Relaxed surfaces of Zn2GaCuSe4 (I-4)

Miller indices refer to the conventional cell with roughly a = 5.7 Å, c = 11.3 Å. A slab's termination, or an adsorbate's site, needn't be the most stable one. Unless it was free, the lattice is the bulk crystal's, which may come from another functional.

A (102) slab (6 Cu, 6 Ga, 24 Se and 12 Zn atoms), relaxed in r2SCAN with the first 16 atoms held:
48
Lattice="5.6219 0 0 0 15.9172 0 0 0 24.1398" pbc="T T F"
Se 4.182 5.976 11.049
Ga 0 0.016 11.064
Se 4.212 1.993 11.101
Zn 0 3.995 11.064
Zn 0 7.975 11.064
Se 4.221 10.001 11.052
Cu 0 11.954 11.064
Se 4.251 13.929 11.055
Se 1.41 0.057 13.042
Se 1.44 3.984 13.045
Se 1.371 11.949 13.039
Cu 2.811 2.01 13.054
Ga 2.811 5.989 13.054
Se 1.401 7.966 13.09
Zn 2.811 9.968 13.054
Zn 2.811 13.948 13.054
Se 4.191 5.973 6.825
Se 4.099 2.047 6.935
Se 4.135 13.961 6.864
Se 4.096 9.957 7.038
Cu 5.128 0.036 7.576
Ga 5.189 3.998 7.614
Zn 5.255 7.945 7.611
Zn 5.25 12.039 7.611
Cu 2.99 5.964 8.915
Zn 2.942 14.008 8.936
Zn 2.824 1.942 9.017
Se 1.446 4.056 9.079
Se 1.494 7.907 9.098
Ga 2.79 9.977 9.07
Se 1.358 15.914 9.059
Se 1.464 11.983 9.153
Se 4.281 1.987 14.965
Se 4.257 6.099 15.007
Se 4.284 9.916 15.022
Zn 5.605 4.063 15.056
Ga 0.013 11.956 15.095
Se 4.205 13.927 15.072
Zn 0.077 15.834 15.114
Cu 0.226 8.022 15.234
Ga 2.448 2.006 16.435
Zn 2.413 6.105 16.54
Zn 2.388 9.931 16.544
Cu 2.355 13.945 16.525
Se 1.349 3.993 17.116
Se 1.248 11.964 17.128
Se 1.386 0.064 17.171
Se 1.316 7.983 17.359

A (100) slab (4 Cu, 4 Ga, 16 Se and 8 Zn atoms), relaxed in r2SCAN:
32
Lattice="5.6219 0 0 0 11.2666 0 0 0 25.4529" pbc="T T F"
Se 4.109 1.219 6.73
Se 1.436 4.342 6.885
Zn 2.851 2.732 7.971
Zn 5.334 0.657 8.537
Ga 0.353 5.034 8.719
Cu 2.818 8.417 9.341
Se 4.113 4.152 9.841
Se 1.507 1.501 9.869
Se 4.32 9.978 9.911
Se 1.255 6.942 9.96
Cu 0.005 2.843 11.169
Ga 2.764 0.009 11.296
Zn 2.869 5.647 11.365
Zn 5.574 8.481 11.405
Se 4.242 1.444 12.619
Se 1.346 4.201 12.692
Se 4.191 7.077 12.834
Se 1.465 9.834 12.761
Zn 2.859 2.848 14.047
Zn 5.563 0.014 14.088
Ga 0.047 5.642 14.157
Cu 2.806 8.476 14.284
Se 1.556 1.308 15.493
Se 4.113 4.344 15.542
Se 1.304 7.134 15.584
Se 4.32 9.786 15.612
Cu 5.615 2.784 16.112
Ga 2.458 10.667 16.734
Zn 3.098 6.29 16.916
Zn 5.582 8.365 17.482
Se 1.375 9.975 18.568
Se 4.324 6.853 18.722

A (110) slab (3 Cu, 3 Ga, 12 Se and 6 Zn atoms), relaxed in r2SCAN with the first 8 atoms held:
24
Lattice="6.8947 0 0 -2.3106 6.496 0 0 0 24.127" pbc="T T F"
Se -0.006 2.463 11.045
Zn 0 0 11.073
Ga 2.292 3.248 11.073
Se 2.261 5.676 11.1
Se 3.441 2.404 13.039
Cu 3.447 0 13.06
Zn -1.155 3.248 13.06
Se -1.13 5.696 13.082
Se -0.058 2.468 6.764
Se 2.229 5.78 6.952
Ga 6.589 0.302 7.635
Zn 1.963 3.447 7.595
Cu -0.991 3.066 8.924
Se -1.164 5.575 9.037
Se 3.511 2.442 9.087
Zn 1.123 6.486 9.091
Se 0.02 2.417 15.013
Se 2.296 5.679 14.986
Ga 4.581 6.481 15.133
Zn 2.366 3.224 15.239
Cu 5.364 3.421 16.461
Zn 3.125 0.285 16.554
Se -1.242 5.682 17.073
Se 3.385 2.499 17.254

A (103) slab (4 Cu, 4 Ga, 16 Se and 8 Zn atoms), relaxed in r2SCAN with the first 12 atoms held:
32
Lattice="5.6219 0 0 -2.811 10.1413 0 0 0 26.2529" pbc="T T F"
Se 1.401 5.853 11.019
Zn 2.811 7.823 11.376
Se 1.371 9.768 11.75
Zn 0 1.584 12.157
Se 4.221 3.573 12.542
Cu 0 5.486 12.937
Se -1.371 7.424 13.316
Ga 0 9.387 13.718
Se 1.401 1.178 14.142
Zn 2.811 3.148 14.499
Se 1.371 5.093 14.873
Zn 2.811 7.05 15.279
Se 1.348 6.655 7
Se 4.203 0.438 7.645
Ga 2.332 8.454 7.991
Se 4.1 4.271 8.548
Zn -0.333 2.212 8.76
Zn 0.003 6.175 8.907
Se -1.382 8.247 9.449
Cu 2.941 0.01 9.645
Se 1.516 1.92 10.246
Ga 2.832 3.974 10.551
Se 1.477 9.11 15.667
Cu 0.236 0.833 16.249
Se 4.261 2.735 16.454
Ga 0.027 4.717 16.864
Se -1.301 6.752 17.227
Zn -0.309 9.018 17.216
Zn 2.363 2.448 17.938
Se 1.26 0.413 18.39
Cu 2.698 5.704 18.359
Se 1.115 4.257 18.97
